Relaxed structures from a DFT study of these cases:
- MoO2Cl2 adsorbed on a full inhibitor layer of acetic acid (bound by AcOH → C2H3O2* + ½ H2; 7.6 per nm²) on bare Ru(0001)
- the reaction MoO2Cl2 → MoO2Cl* + Cl* at a full inhibitor layer of acetic acid (bound by AcOH → C2H3O2* + ½ H2; 7.6 per nm²) on bare Ru(0001)
- the reaction [C2H3O2]* + MoO2Cl2 → Cl* + [C2H3O2]MoO2Cl* at a full inhibitor layer of acetic acid (bound by AcOH → C2H3O2* + ½ H2; 7.6 per nm²) on bare Ru(0001)
- the reaction MoO2Cl2 → MoOCl2* + O* at a full inhibitor layer of acetic acid (bound by AcOH → C2H3O2* + ½ H2; 7.6 per nm²) on bare Ru(0001)
- MoO2Cl2 adsorbed on a full inhibitor layer of acetic acid (bound by AcOH → C2H3O2* + ½ H2; 7.6 per nm²), less one molecule per cell, on bare Ru(0001)
- the reaction [C2H3O2]* + MoO2Cl2 → Cl* + [C2H3O2]MoO2Cl* at a full inhibitor layer of acetic acid (bound by AcOH → C2H3O2* + ½ H2; 7.6 per nm²), less one molecule per cell, on bare Ru(0001)
- the reaction MoO2Cl2 → MoO2Cl* + Cl* at a full inhibitor layer of acetic acid (bound by AcOH → C2H3O2* + ½ H2; 7.6 per nm²), less one molecule per cell, on bare Ru(0001)
- the reaction MoO2Cl2 → MoOCl2* + O* at a full inhibitor layer of acetic acid (bound by AcOH → C2H3O2* + ½ H2; 7.6 per nm²), less one molecule per cell, on bare Ru(0001)

They can include metastable forms and reference structures, such as a clean host or a free molecule. Learned potentials proposed many of the starting structures, and made any amorphous part.

A slab (C24H36O24Ru100), relaxed in r2SCAN+rVV10 with the first 50 atoms held:
184
Lattice="13.485 0 0 -6.7425 11.6784 0 0 0 25" pbc="T T F"
Ru 0 1.557 6
Ru 2.697 1.557 6
Ru 5.394 1.557 6
Ru 8.091 1.557 6
Ru 10.788 1.557 6
Ru -1.349 3.893 6
Ru 1.348 3.893 6
Ru 4.045 3.893 6
Ru 6.742 3.893 6
Ru 9.439 3.893 6
Ru -2.697 6.229 6
Ru 0 6.229 6
Ru 2.697 6.229 6
Ru 5.394 6.229 6
Ru 8.091 6.229 6
Ru -4.046 8.564 6
Ru -1.349 8.564 6
Ru 1.348 8.564 6
Ru 4.045 8.564 6
Ru 6.742 8.564 6
Ru -5.394 10.9 6
Ru -2.697 10.9 6
Ru 0 10.9 6
Ru 2.697 10.9 6
Ru 5.394 10.9 6
Ru 1.348 0.779 8.126
Ru 4.045 0.779 8.126
Ru 6.742 0.779 8.126
Ru 9.439 0.779 8.126
Ru 12.136 0.779 8.126
Ru 0 3.114 8.126
Ru 2.697 3.114 8.126
Ru 5.394 3.114 8.126
Ru 8.091 3.114 8.126
Ru 10.788 3.114 8.126
Ru -1.349 5.45 8.126
Ru 1.348 5.45 8.126
Ru 4.045 5.45 8.126
Ru 6.742 5.45 8.126
Ru 9.439 5.45 8.126
Ru -2.697 7.786 8.126
Ru 0 7.786 8.126
Ru 2.697 7.786 8.126
Ru 5.394 7.786 8.126
Ru 8.091 7.786 8.126
Ru -4.046 10.121 8.126
Ru -1.349 10.121 8.126
Ru 1.348 10.121 8.126
Ru 4.045 10.121 8.126
Ru 6.742 10.121 8.126
Ru -0.001 1.565 10.246
Ru -4.038 8.558 10.246
Ru 1.353 8.564 10.242
Ru 4.054 8.562 10.238
Ru 6.747 8.563 10.248
Ru -5.396 10.901 10.245
Ru 2.701 10.905 10.25
Ru 5.389 10.907 10.249
Ru 2.697 1.56 10.253
Ru 5.396 1.555 10.258
Ru 8.089 1.552 10.258
Ru 10.792 1.559 10.262
Ru -1.349 3.893 10.257
Ru 1.35 3.902 10.26
Ru 4.052 3.892 10.252
Ru 6.745 3.886 10.263
Ru 9.439 3.886 10.266
Ru -2.705 6.227 10.252
Ru -0.001 6.229 10.255
Ru 2.688 6.227 10.259
Ru 5.389 6.231 10.258
Ru 8.088 6.22 10.256
Ru -1.348 8.565 10.255
Ru -2.703 10.896 10.255
Ru -0.009 10.901 10.254
Ru 6.724 10.125 12.249
Ru 1.344 0.755 12.278
Ru 4.053 0.781 12.287
Ru 6.766 0.75 12.304
Ru 9.489 0.779 12.31
Ru 12.134 0.771 12.296
Ru 0.034 3.118 12.296
Ru 2.678 3.13 12.291
Ru 5.386 3.072 12.305
Ru 8.101 3.107 12.302
Ru 10.819 3.14 12.305
Ru -1.371 5.447 12.284
Ru 6.686 5.434 12.31
Ru 9.397 5.433 12.311
Ru 1.34 5.493 12.317
Ru 4.042 5.455 12.283
Ru -2.69 7.795 12.294
Ru 0.03 7.782 12.28
Ru 2.746 7.823 12.281
Ru 5.454 7.802 12.288
Ru 8.099 7.781 12.274
Ru -4.093 10.134 12.291
Ru -1.382 10.097 12.301
Ru 1.324 10.141 12.274
Ru 4.035 10.066 12.291
O 3.426 8.957 14.008
O 1.319 0.555 14.338
O 4.154 0.874 14.347
O -1.46 5.337 14.339
O 4.119 5.491 14.329
O 0.167 7.694 14.332
O 8.037 7.823 14.328
O -2.633 7.95 14.344
O 1.235 10.277 14.335
O 6.938 0.577 14.368
O 9.768 0.79 14.369
O 12.009 0.785 14.351
O 5.295 2.804 14.372
O 0.26 3.114 14.359
O 2.499 3.142 14.356
O 8.162 3.248 14.351
O 11.011 3.342 14.385
O 9.127 5.28 14.378
O 6.351 5.355 14.413
O 1.289 5.758 14.422
O 5.811 7.98 14.361
O -1.547 9.917 14.362
O -4.349 10.273 14.377
C 10.897 0.85 14.941
C 4.789 1.794 14.931
C 1.38 3.097 14.933
C -1.943 4.341 14.941
C 8.56 4.295 14.932
C 5.208 5.348 14.948
C 6.944 7.975 14.925
C -2.134 8.95 14.925
C -4.902 11.257 14.94
C 0.77 11.282 14.93
C 0.674 6.723 14.954
C 3.801 9.09 15.254
H 3.042 7.118 15.684
O 4.445 10.045 15.652
C 3.354 8.021 16.199
C 10.898 1.036 16.429
C 4.955 1.657 16.418
C 1.387 3.049 16.433
C 8.366 4.339 16.42
C -1.88 4.391 16.44
C 5.092 5.133 16.43
C 0.502 6.768 16.446
C 6.989 8.227 16.402
C -2.233 8.996 16.422
C -4.982 11.283 16.439
C 0.906 11.303 16.425
H 5.268 4.078 16.615
H 6.582 9.223 16.586
H 4.826 0.616 16.705
H 11.858 1.44 16.747
H 10.083 1.701 16.709
H 5.949 1.997 16.702
H 7.4 3.907 16.66
H -0.838 4.454 16.741
H -0.528 6.501 16.665
H -2.52 9.999 16.733
H 1.765 10.703 16.72
H -5.984 11.594 16.737
H 2.471 0.343 16.811
H 7.771 0.647 16.776
H 2.258 2.508 16.787
H 0.479 2.581 16.805
H 1.45 4.071 16.811
H -2.392 5.292 16.782
H 4.092 5.385 16.769
H 8.433 5.362 16.785
H 0.658 7.785 16.795
H 8.011 8.146 16.764
H -2.957 8.264 16.774
H 2.537 8.425 16.795
H 10.749 0.067 16.9
H 4.218 2.267 16.941
H 11.161 3.514 16.891
H 9.128 3.734 16.908
H 6.347 7.529 16.933
H 4.172 7.805 16.884
H -1.257 8.777 16.853
H -4.743 10.314 16.863
H 0.003 10.88 16.87
H 5.842 5.691 16.984
H 1.181 6.093 16.96

A slab (C24Cl2H36MoO26Ru100, net moment 1 μB), relaxed in r2SCAN+rVV10 with the first 50 atoms held:
189
Lattice="13.485 0 0 -6.7425 11.6784 0 0 0 30" pbc="T T F"
Ru 0 1.557 6
Ru 2.697 1.557 6
Ru 5.394 1.557 6
Ru 8.091 1.557 6
Ru 10.788 1.557 6
Ru -1.349 3.893 6
Ru 1.348 3.893 6
Ru 4.045 3.893 6
Ru 6.742 3.893 6
Ru 9.439 3.893 6
Ru -2.697 6.229 6
Ru 0 6.229 6
Ru 2.697 6.229 6
Ru 5.394 6.229 6
Ru 8.091 6.229 6
Ru -4.046 8.564 6
Ru -1.349 8.564 6
Ru 1.348 8.564 6
Ru 4.045 8.564 6
Ru 6.742 8.564 6
Ru -5.394 10.9 6
Ru -2.697 10.9 6
Ru 0 10.9 6
Ru 2.697 10.9 6
Ru 5.394 10.9 6
Ru 1.348 0.779 8.126
Ru 4.045 0.779 8.126
Ru 6.742 0.779 8.126
Ru 9.439 0.779 8.126
Ru 12.136 0.779 8.126
Ru 0 3.114 8.126
Ru 2.697 3.114 8.126
Ru 5.394 3.114 8.126
Ru 8.091 3.114 8.126
Ru 10.788 3.114 8.126
Ru -1.349 5.45 8.126
Ru 1.348 5.45 8.126
Ru 4.045 5.45 8.126
Ru 6.742 5.45 8.126
Ru 9.439 5.45 8.126
Ru -2.697 7.786 8.126
Ru 0 7.786 8.126
Ru 2.697 7.786 8.126
Ru 5.394 7.786 8.126
Ru 8.091 7.786 8.126
Ru -4.046 10.121 8.126
Ru -1.349 10.121 8.126
Ru 1.348 10.121 8.126
Ru 4.045 10.121 8.126
Ru 6.742 10.121 8.126
Ru 2.71 1.567 10.249
Ru -2.703 6.223 10.245
Ru 8.086 6.223 10.248
Ru -4.039 8.56 10.236
Ru 1.354 8.563 10.242
Ru 6.745 8.566 10.247
Ru -5.391 10.895 10.241
Ru 5.401 1.549 10.263
Ru -0.007 1.565 10.252
Ru 8.08 1.557 10.267
Ru 10.793 1.556 10.262
Ru -1.348 3.891 10.255
Ru 1.349 3.898 10.259
Ru 4.049 3.896 10.252
Ru 6.75 3.888 10.262
Ru 9.442 3.88 10.264
Ru -0.002 6.226 10.255
Ru 2.691 6.231 10.261
Ru 5.386 6.225 10.253
Ru -1.345 8.566 10.25
Ru 4.052 8.575 10.264
Ru -2.702 10.897 10.256
Ru -0.006 10.901 10.26
Ru 2.71 10.9 10.272
Ru 5.385 10.907 10.253
Ru 6.761 0.743 12.323
Ru 1.373 0.771 12.271
Ru 4.059 0.782 12.294
Ru 9.443 0.814 12.308
Ru 12.154 0.859 12.321
Ru 0.03 3.1 12.303
Ru 2.679 3.133 12.294
Ru 5.391 3.076 12.296
Ru 8.1 3.122 12.314
Ru 10.836 3.113 12.31
Ru -1.375 5.439 12.29
Ru 6.686 5.444 12.301
Ru 9.402 5.438 12.295
Ru 1.338 5.489 12.315
Ru 4.04 5.458 12.282
Ru -2.693 7.782 12.273
Ru 0.018 7.774 12.28
Ru 2.741 7.811 12.286
Ru 5.443 7.776 12.302
Ru 8.085 7.792 12.262
Ru -4.102 10.134 12.29
Ru -1.393 10.087 12.306
Ru 1.33 10.133 12.273
Ru 6.79 10.103 12.281
Ru 3.982 10.065 12.389
O 5.452 10.933 13.455
O 3.351 8.886 14.152
O 1.317 0.562 14.34
O 4.119 5.486 14.331
O 0.13 7.671 14.334
O 8.017 7.805 14.301
O -2.678 7.884 14.307
O 1.189 10.203 14.317
O 6.872 0.486 14.43
O 4.164 0.91 14.366
O 9.78 0.858 14.36
O 5.318 2.832 14.353
O 0.265 3.088 14.367
O 2.503 3.147 14.357
O 8.152 3.329 14.378
O 11.019 3.281 14.381
O -1.461 5.283 14.351
O 9.173 5.328 14.35
O 6.353 5.388 14.392
O 1.288 5.756 14.419
O 5.79 8.03 14.412
O -1.625 9.863 14.375
O -4.349 10.281 14.378
C 4.797 1.841 14.934
C 1.388 3.083 14.942
C -1.911 4.267 14.946
C 8.564 4.386 14.932
C 5.215 5.353 14.94
C 6.941 7.951 14.933
C -2.229 8.892 14.914
C -4.851 11.291 14.943
C 0.651 6.705 14.954
C 0.589 11.11 14.95
C 3.565 9.022 15.386
C 10.123 1.074 15.518
H 3.096 6.982 15.771
O 3.962 10.143 15.842
O 11.341 0.866 15.955
H 8.179 1.724 16.084
C 3.335 7.89 16.314
C 4.963 1.774 16.425
C 1.404 3.022 16.44
C -1.783 4.243 16.438
C 8.336 4.565 16.406
C 5.13 5.151 16.425
C 0.464 6.733 16.444
C 7.098 8.113 16.41
C -2.446 8.897 16.399
C 0.444 10.833 16.417
C -4.756 11.403 16.432
H -0.257 10.008 16.508
H 2.888 0.296 16.648
C 9.136 1.52 16.551
H 7.892 5.543 16.555
H -0.553 6.407 16.645
H -3.416 8.449 16.603
H 7.409 9.139 16.587
H 5.973 2.09 16.682
H 5.652 4.237 16.681
H -0.732 4.321 16.696
H 4.088 5.078 16.729
H 1.135 0.263 16.833
H 4.799 0.761 16.782
H 2.267 2.46 16.78
H 0.492 2.569 16.823
H 7.678 3.799 16.8
H 1.494 4.038 16.828
H 7.89 7.464 16.777
H 0.562 7.753 16.808
H -2.399 9.905 16.801
H 1.394 10.491 16.825
H 4.263 2.452 16.914
H 11.319 3.322 16.865
H 9.276 4.542 16.95
H -2.288 5.112 16.862
H 4.229 7.749 16.918
H -1.685 8.284 16.884
H -4.661 10.435 16.911
H 6.823 0.002 16.985
H 5.616 5.964 16.959
H 1.163 6.082 16.963
H 6.177 7.96 16.962
H 2.551 8.169 17.014
H 9.527 2.395 17.063
H 9.02 0.758 17.328
Mo 4.681 11.219 17.451
O 6.159 10.526 17.721
Cl 11.572 1.351 18.922
Cl 3.16 10.189 18.861

A slab (C24H36O24Ru100), relaxed in r2SCAN+rVV10 with the first 50 atoms held:
184
Lattice="13.485 0 0 -6.7425 11.6784 0 0 0 25" pbc="T T F"
Ru 0 1.557 6
Ru 2.697 1.557 6
Ru 5.394 1.557 6
Ru 8.091 1.557 6
Ru 10.788 1.557 6
Ru -1.349 3.893 6
Ru 1.348 3.893 6
Ru 4.045 3.893 6
Ru 6.742 3.893 6
Ru 9.439 3.893 6
Ru -2.697 6.229 6
Ru 0 6.229 6
Ru 2.697 6.229 6
Ru 5.394 6.229 6
Ru 8.091 6.229 6
Ru -4.046 8.564 6
Ru -1.349 8.564 6
Ru 1.348 8.564 6
Ru 4.045 8.564 6
Ru 6.742 8.564 6
Ru -5.394 10.9 6
Ru -2.697 10.9 6
Ru 0 10.9 6
Ru 2.697 10.9 6
Ru 5.394 10.9 6
Ru 1.348 0.779 8.126
Ru 4.045 0.779 8.126
Ru 6.742 0.779 8.126
Ru 9.439 0.779 8.126
Ru 12.136 0.779 8.126
Ru 0 3.114 8.126
Ru 2.697 3.114 8.126
Ru 5.394 3.114 8.126
Ru 8.091 3.114 8.126
Ru 10.788 3.114 8.126
Ru -1.349 5.45 8.126
Ru 1.348 5.45 8.126
Ru 4.045 5.45 8.126
Ru 6.742 5.45 8.126
Ru 9.439 5.45 8.126
Ru -2.697 7.786 8.126
Ru 0 7.786 8.126
Ru 2.697 7.786 8.126
Ru 5.394 7.786 8.126
Ru 8.091 7.786 8.126
Ru -4.046 10.121 8.126
Ru -1.349 10.121 8.126
Ru 1.348 10.121 8.126
Ru 4.045 10.121 8.126
Ru 6.742 10.121 8.126
Ru 0.001 1.563 10.246
Ru 4.048 3.885 10.238
Ru 6.745 3.892 10.24
Ru -2.695 6.231 10.247
Ru 2.692 6.227 10.246
Ru 8.091 6.236 10.248
Ru 2.7 1.552 10.258
Ru 5.398 1.554 10.255
Ru 8.097 1.55 10.254
Ru 10.791 1.559 10.257
Ru -1.35 3.894 10.255
Ru 1.349 3.898 10.252
Ru 9.444 3.891 10.25
Ru -0.001 6.233 10.253
Ru 5.396 6.225 10.252
Ru -4.046 8.563 10.257
Ru -1.35 8.57 10.256
Ru 1.348 8.567 10.252
Ru 4.055 8.559 10.261
Ru 6.736 8.562 10.267
Ru -5.404 10.895 10.26
Ru -2.698 10.904 10.262
Ru -0.004 10.903 10.258
Ru 2.697 10.902 10.259
Ru 5.397 10.903 10.252
Ru 1.347 0.757 12.282
Ru 4.08 0.81 12.313
Ru 6.777 0.767 12.296
Ru 9.485 0.792 12.314
Ru 12.137 0.783 12.286
Ru 0.028 3.117 12.29
Ru 2.672 3.124 12.289
Ru 5.404 3.103 12.274
Ru 8.097 3.095 12.257
Ru 10.795 3.144 12.298
Ru -1.366 5.441 12.289
Ru 4.044 5.436 12.259
Ru 6.775 5.417 12.283
Ru 1.337 5.486 12.295
Ru 9.414 5.462 12.279
Ru 5.387 7.718 12.32
Ru -2.693 7.801 12.294
Ru 0.01 7.776 12.289
Ru 2.705 7.813 12.292
Ru 8.081 7.807 12.296
Ru -1.37 10.103 12.304
Ru 1.328 10.145 12.293
Ru 4.047 10.095 12.285
Ru 6.722 10.088 12.311
Ru -4.062 10.158 12.302
O 1.404 0.626 14.331
O 12.003 0.774 14.327
O 5.4 2.962 14.317
O 0.227 3.114 14.348
O 4.106 5.449 14.283
O 9.23 5.481 14.347
O 0.098 7.62 14.344
O -2.652 7.977 14.346
O 3.976 9.938 14.337
O 6.937 0.621 14.368
O 9.757 0.86 14.395
O 4.238 1.042 14.403
O 2.469 3.173 14.356
O 10.882 3.357 14.371
O 7.011 5.212 14.354
O -1.493 5.305 14.35
O 1.275 5.712 14.367
O 5.31 7.332 14.448
O 7.972 7.947 14.355
O 2.769 8.055 14.378
O 6.705 9.802 14.39
O -1.495 9.903 14.366
O 1.214 10.307 14.361
O -4.128 10.425 14.393
C 10.901 0.844 14.933
C 4.843 2.013 14.933
C 1.347 3.141 14.926
C -2.073 4.353 14.936
C 8.125 5.336 14.932
C 4.718 6.329 14.937
C 0.709 6.687 14.929
C 7.307 8.843 14.944
C -2.098 8.947 14.928
C 3.366 9.016 14.935
C 0.672 11.283 14.942
C -4.703 11.405 14.941
C 10.997 0.907 16.431
C 4.936 2.1 16.43
C 1.314 3.164 16.427
C -2.118 4.409 16.435
C 8.151 5.235 16.43
C 4.688 6.083 16.421
C 0.735 6.742 16.43
C 7.262 8.743 16.442
C -2.139 8.937 16.428
C 3.405 9.079 16.435
C 0.597 11.243 16.44
C -4.679 11.533 16.435
H 5.201 5.137 16.596
H 2.519 0.808 16.689
H 11.806 1.585 16.699
H 5.974 2.29 16.703
H 0.927 4.131 16.747
H 8.339 4.193 16.699
H 3.651 5.944 16.724
H 6.877 7.762 16.71
H 4.446 9.143 16.749
H 0.642 2.386 16.787
H 2.307 3.03 16.847
H 4.346 2.955 16.762
H 10.58 3.769 16.822
H -1.164 4.057 16.829
H -2.272 5.438 16.754
H 8.953 5.849 16.832
H 1.593 6.201 16.821
H -0.176 6.279 16.814
H 0.763 7.778 16.759
H -1.3 8.343 16.792
H -3.059 8.462 16.767
H 8.274 8.813 16.838
H -2.049 9.945 16.824
H 2.901 9.987 16.761
H 0.706 10.222 16.798
H -5.707 11.55 16.802
H 4.508 11.593 16.807
H -0.352 11.653 16.772
H 8.14 0.182 16.851
H 4.578 1.195 16.915
H 10.063 1.243 16.877
H 7.198 5.528 16.856
H 2.934 8.215 16.89
H 6.642 9.524 16.874
H -4.126 10.725 16.903
H 5.141 6.877 17.006

A slab (C24Cl2H36MoO26Ru100), relaxed in r2SCAN+rVV10 with the first 50 atoms held:
189
Lattice="13.485 0 0 -6.7425 11.6784 0 0 0 30" pbc="T T F"
Ru 0 1.557 6
Ru 2.697 1.557 6
Ru 5.394 1.557 6
Ru 8.091 1.557 6
Ru 10.788 1.557 6
Ru -1.349 3.893 6
Ru 1.348 3.893 6
Ru 4.045 3.893 6
Ru 6.742 3.893 6
Ru 9.439 3.893 6
Ru -2.697 6.229 6
Ru 0 6.229 6
Ru 2.697 6.229 6
Ru 5.394 6.229 6
Ru 8.091 6.229 6
Ru -4.046 8.564 6
Ru -1.349 8.564 6
Ru 1.348 8.564 6
Ru 4.045 8.564 6
Ru 6.742 8.564 6
Ru -5.394 10.9 6
Ru -2.697 10.9 6
Ru 0 10.9 6
Ru 2.697 10.9 6
Ru 5.394 10.9 6
Ru 1.348 0.779 8.126
Ru 4.045 0.779 8.126
Ru 6.742 0.779 8.126
Ru 9.439 0.779 8.126
Ru 12.136 0.779 8.126
Ru 0 3.114 8.126
Ru 2.697 3.114 8.126
Ru 5.394 3.114 8.126
Ru 8.091 3.114 8.126
Ru 10.788 3.114 8.126
Ru -1.349 5.45 8.126
Ru 1.348 5.45 8.126
Ru 4.045 5.45 8.126
Ru 6.742 5.45 8.126
Ru 9.439 5.45 8.126
Ru -2.697 7.786 8.126
Ru 0 7.786 8.126
Ru 2.697 7.786 8.126
Ru 5.394 7.786 8.126
Ru 8.091 7.786 8.126
Ru -4.046 10.121 8.126
Ru -1.349 10.121 8.126
Ru 1.348 10.121 8.126
Ru 4.045 10.121 8.126
Ru 6.742 10.121 8.126
Ru 8.085 1.548 10.222
Ru 5.395 1.559 10.247
Ru 10.807 1.555 10.25
Ru 4.042 3.891 10.236
Ru 6.734 3.898 10.222
Ru 9.45 3.904 10.233
Ru 5.388 6.231 10.246
Ru 8.1 6.23 10.242
Ru -0.001 10.9 10.247
Ru 2.703 10.886 10.247
Ru 0 1.562 10.27
Ru 2.693 1.552 10.26
Ru -1.343 3.9 10.275
Ru 1.344 3.897 10.259
Ru -2.686 6.228 10.275
Ru -0.015 6.225 10.28
Ru 2.688 6.232 10.254
Ru -4.035 8.56 10.254
Ru -1.348 8.563 10.262
Ru 1.346 8.56 10.262
Ru 4.055 8.565 10.264
Ru 6.738 8.565 10.263
Ru -5.404 10.897 10.265
Ru -2.697 10.905 10.252
Ru 5.403 10.907 10.264
Ru 9.444 0.798 12.239
Ru 8.103 3.085 12.221
Ru 1.356 0.751 12.307
Ru 4.083 0.82 12.302
Ru 6.762 0.764 12.281
Ru 12.136 0.784 12.327
Ru 0.029 3.113 12.317
Ru 2.677 3.125 12.288
Ru 5.402 3.114 12.266
Ru 10.759 3.103 12.27
Ru 4.042 5.448 12.27
Ru 6.769 5.426 12.255
Ru 1.338 5.489 12.3
Ru 9.416 5.453 12.3
Ru 5.393 7.728 12.315
Ru -2.681 7.809 12.322
Ru 0.012 7.775 12.31
Ru 2.716 7.834 12.312
Ru 8.098 7.795 12.274
Ru -1.354 10.113 12.283
Ru 4.055 10.119 12.284
Ru 6.738 10.074 12.324
Ru -4.047 10.153 12.289
Ru 1.335 10.152 12.293
Ru -1.38 5.41 12.373
Cl 9.319 2.356 14.151
O 5.409 2.996 14.299
O 2.511 3.212 14.336
O 6.942 5.251 14.282
O 4.114 5.506 14.302
O 8.055 7.88 14.309
O -1.407 9.974 14.32
O 4.004 10.049 14.321
O 1.513 0.613 14.378
O 6.921 0.647 14.352
O 11.993 0.798 14.402
O 4.268 1.069 14.384
O 0.272 3.113 14.367
O 9.173 5.357 14.369
O 1.302 5.726 14.354
O 5.338 7.379 14.419
O 0.142 7.637 14.38
O -2.582 8.063 14.393
O 2.82 8.151 14.416
O 6.792 9.729 14.408
O -4.049 10.396 14.354
O 1.292 10.391 14.361
O -1.568 5.237 14.522
C 4.855 2.05 14.922
C 1.394 3.241 14.927
C 8.038 5.215 14.904
C 4.755 6.383 14.936
C 0.786 6.714 14.945
C 7.41 8.762 14.936
C -1.99 9.036 14.934
C -4.521 11.413 14.937
C 0.758 11.374 14.943
C 3.402 9.136 14.95
C 11.861 0.756 15.619
C -2 4.88 15.631
H 6.725 11.142 15.948
O -2.097 3.635 15.971
H -3.02 6.648 16.122
O 10.804 1.231 16.23
C 4.911 2.16 16.417
C 1.418 3.467 16.407
C 7.962 4.9 16.358
C 4.762 6.2 16.427
C 0.972 6.771 16.432
C 7.454 8.612 16.429
C -1.914 9.106 16.432
C 3.48 9.26 16.444
C -4.225 11.543 16.401
C 0.878 11.452 16.434
C 12.905 0.188 16.514
H 8.414 3.921 16.512
H 2.179 4.212 16.635
H 4.775 5.135 16.649
C -2.395 5.921 16.635
H -3.202 11.235 16.57
H 8.559 0.282 16.672
H 2.389 0.89 16.724
H 5.855 2.621 16.705
H 4.097 2.811 16.74
H 6.932 4.864 16.69
H 2.014 6.561 16.652
H 7.307 7.564 16.674
H -1.604 10.099 16.742
H 3.407 10.308 16.728
H 0.081 1.001 16.823
H 0.444 3.786 16.765
H 3.847 6.619 16.841
H 0.701 7.747 16.823
H -1.163 8.398 16.772
H -5.028 8.871 16.77
H 4.463 8.905 16.756
H 6.806 0.353 16.858
H 4.797 1.197 16.904
H 1.678 2.552 16.939
H 0.387 5.996 16.923
H 5.597 6.703 16.901
H -2.861 8.834 16.894
H 6.722 9.23 16.941
H 0.912 10.456 16.87
H 8.533 5.606 16.955
H -1.505 6.438 16.979
H 2.716 8.68 16.951
H -4.878 10.909 16.997
H 5.71 11.437 17.407
H -2.891 5.491 17.499
Mo 11.01 2.582 17.717
O 9.702 3.502 18.263
O -1.067 3.156 18.456
Cl 10.615 0.735 19.119
